Relaxed crystal structures

Pt4CuBe2 (I4/mmm), relaxed in r2SCAN:
{"group": "I4/mmm", "cell": {"a": 2.76, "c": 23.01}, "sites": [["Cu", "2a", 0, 0, 0], ["Pt", "4e", 0, 0, 0.4213], ["Be", "4e", 0, 0, 0.1413], ["Pt", "4e", 0, 0, 0.2966]]}

W2Pt4Cu (I4/mmm), relaxed in r2SCAN:
{"group": "I4/mmm", "cell": {"a": 2.771, "c": 26.939}, "sites": [["Cu", "2a", 0, 0, 0], ["Pt", "4e", 0, 0, 0.4325], ["W", "4e", 0, 0, 0.1388], ["Pt", "4e", 0, 0, 0.2905]]}

W5Pt2 (I4/mmm), no spin, relaxed in r2SCAN:
{"group": "I4/mmm", "cell": {"a": 3.242, "c": 20.965}, "sites": [["W", "2a", 0, 0, 0], ["W", "4e", 0, 0, 0.4253], ["W", "4e", 0, 0, 0.1481], ["Pt", "4e", 0, 0, 0.2864]]}

W2Pt5Cu2 (I4/mmm), relaxed in r2SCAN:
{"group": "I4/mmm", "cell": {"a": 2.752, "c": 34.401}, "sites": [["Pt", "2a", 0, 0, 0], ["W", "4e", 0, 0, 0.4401], ["Pt", "4e", 0, 0, 0.1154], ["Cu", "4e", 0, 0, 0.3304], ["Pt", "4e", 0, 0, 0.2204]]}

Pt5Cu (I4/mmm), relaxed in r2SCAN:
{"group": "I4/mmm", "cell": {"a": 3.877, "c": 23.493}, "sites": [["Cu", "4e", 0, 0, 0.0819], ["Pt", "4c", 0, 0.5, 0], ["Pt", "4e", 0, 0, 0.4184], ["Pt", "8g", 0, 0.5, 0.1633], ["Pt", "4e", 0, 0, 0.2521]]}

Pt5Cu (I4/mmm), relaxed in PBEsol:
{"group": "I4/mmm", "cell": {"a": 3.862, "c": 23.284}, "sites": [["Cu", "4e", 0, 0, 0.0819], ["Pt", "4c", 0, 0.5, 0], ["Pt", "4e", 0, 0, 0.4183], ["Pt", "8g", 0, 0.5, 0.1636], ["Pt", "4e", 0, 0, 0.2517]]}

Pt6CuSi (Fm-3m), relaxed in r2SCAN:
{"group": "Fm-3m", "cell": {"a": 7.739}, "sites": [["Cu", "4a", 0, 0, 0], ["Si", "4b", 0.5, 0.5, 0.5], ["Pt", "24d", 0, 0.25, 0.25]]}

Pt27Cu5 (I4/mmm), relaxed in r2SCAN:
{"group": "I4/mmm", "cell": {"a": 7.79, "c": 15.566}, "sites": [["Cu", "2a", 0, 0, 0], ["Cu", "4c", 0, 0.5, 0], ["Cu", "4e", 0, 0, 0.251], ["Pt", "2b", 0, 0, 0.5], ["Pt", "4d", 0, 0.5, 0.25], ["Pt", "8h", 0.247, 0.247, 0], ["Pt", "8f", 0.25, 0.25, 0.25], ["Pt", "16n", 0, 0.2464, 0.1236], ["Pt", "16n", 0, 0.2519, 0.3759]]}

WPt8Cu (I4/mmm), relaxed in r2SCAN:
{"group": "I4/mmm", "cell": {"a": 3.92, "c": 38.925}, "sites": [["Pt", "4c", 0, 0.5, 0], ["Cu", "4e", 0, 0, 0.048], ["Pt", "4e", 0, 0, 0.4509], ["Pt", "8g", 0, 0.5, 0.099], ["W", "4e", 0, 0, 0.1475], ["Pt", "4e", 0, 0, 0.3513], ["Pt", "8g", 0, 0.5, 0.197], ["Pt", "4e", 0, 0, 0.2515]]}

Pt27Cu5 (Cmmm), relaxed in r2SCAN:
{"group": "Cmmm", "cell": {"a": 11.011, "b": 11.007, "c": 7.801}, "sites": [["Cu", "2a", 0, 0, 0], ["Cu", "4g", 0.2486, 0, 0], ["Cu", "4j", 0, 0.2491, 0.5], ["Pt", "2b", 0.5, 0, 0], ["Pt", "4i", 0, 0.246, 0], ["Pt", "4e", 0.25, 0.25, 0], ["Pt", "2d", 0, 0, 0.5], ["Pt", "2c", 0.5, 0, 0.5], ["Pt", "4h", 0.2495, 0, 0.5], ["Pt", "4f", 0.25, 0.25, 0.5], ["Pt", "16r", 0.1241, 0.1228, 0.247], ["Pt", "16r", 0.375, 0.1261, 0.2495]]}

Pt27Cu5 (P4/mmm), relaxed in r2SCAN:
{"group": "P4/mmm", "cell": {"a": 5.511, "c": 15.551}, "sites": [["Cu", "1a", 0, 0, 0], ["Cu", "1c", 0.5, 0.5, 0], ["Pt", "2f", 0, 0.5, 0], ["Pt", "8r", 0.2515, 0.2515, 0.1223], ["Cu", "2h", 0.5, 0.5, 0.2481], ["Pt", "2g", 0, 0, 0.2494], ["Pt", "4i", 0, 0.5, 0.2481], ["Pt", "8r", 0.2502, 0.2502, 0.3744], ["Cu", "1b", 0, 0, 0.5], ["Pt", "1d", 0.5, 0.5, 0.5], ["Pt", "2e", 0, 0.5, 0.5]]}
